Relaxed point defects in Bi8Rh8O27 (P-4m2)

Each is one defect in a periodic cell, named by the atoms that it adds and removes. Nearby atoms may have rearranged, and its site needn't be the most stable one. Unless it was free, the lattice is the bulk crystal's, which may come from another functional.

One O vacancy (Bi16O53Rh16), relaxed in r2SCAN:
85
Lattice="7.2067 7.2067 0 -7.2067 7.2067 0 0 0 10.2428" pbc="T T T"
O -2.128 2.128 0
O 2.117 2.117 0
O -5.078 5.078 0
O -2.128 5.078 0
O 2.117 5.089 0
O 5.089 5.089 0
O -2.117 9.324 0
O 2.128 9.335 0
O -0.011 3.603 0.387
O 0.011 10.81 0.387
Bi -5.456 7.241 1.221
Bi -1.751 7.241 1.221
Bi 1.751 7.173 1.221
Bi 5.456 7.173 1.221
Rh -1.83 3.603 1.276
Rh 1.807 3.603 1.275
Rh -1.807 10.81 1.275
Rh 1.83 10.81 1.276
O -3.603 3.603 2.142
O 3.603 3.603 2.11
O 3.603 7.018 2.422
O -3.603 7.396 2.422
O -1.51 2.066 2.541
O -1.51 5.141 2.541
O 1.51 9.273 2.541
O 1.51 12.347 2.541
O 1.523 2.069 2.568
O 1.523 5.138 2.568
O -1.523 9.276 2.568
O -1.523 12.344 2.568
O 0 0 3.025
O 0 7.207 3.025
Bi 3.603 5.317 3.848
Bi -3.603 5.432 3.822
Bi 3.603 8.982 3.822
Bi -3.603 9.096 3.848
Rh -0.012 1.786 3.861
Rh -0.012 5.421 3.861
Rh 0.012 8.993 3.861
Rh 0.012 12.628 3.861
O 0.029 3.603 4.728
O -0.029 10.81 4.728
O -1.508 1.508 5.121
O 1.476 1.476 5.121
O -3.603 3.603 5.121
O -5.698 5.698 5.121
O -1.508 5.698 5.121
O 1.476 5.731 5.121
O 5.731 5.731 5.121
O -1.476 8.683 5.121
O 1.508 8.715 5.121
O -3.603 7.236 5.515
O 3.603 7.177 5.515
Bi -1.775 3.603 6.421
Bi 1.89 3.603 6.395
Rh -5.421 7.195 6.381
Rh -1.786 7.195 6.381
Rh 1.786 7.218 6.381
Rh 5.421 7.218 6.381
Bi -1.89 10.81 6.395
Bi 1.775 10.81 6.421
O 0 0 7.217
O 0 7.207 7.217
O -5.141 5.697 7.702
O -2.066 5.697 7.702
O 2.069 5.683 7.675
O 5.138 5.683 7.675
O -5.138 8.73 7.675
O -2.069 8.73 7.675
O 2.066 8.716 7.702
O 5.141 8.716 7.702
O 0.189 3.603 7.82
O -0.189 10.81 7.82
O -3.603 3.603 8.101
O 3.603 3.603 8.133
Bi 0.034 1.751 9.022
Rh -3.603 5.377 8.966
Rh 3.603 5.4 8.968
Bi 0.034 5.456 9.022
Rh -3.603 9.014 8.968
Bi -0.034 8.957 9.022
Rh 3.603 9.037 8.966
Bi -0.034 12.663 9.022
O -3.603 7.196 9.856
O 3.603 7.218 9.856
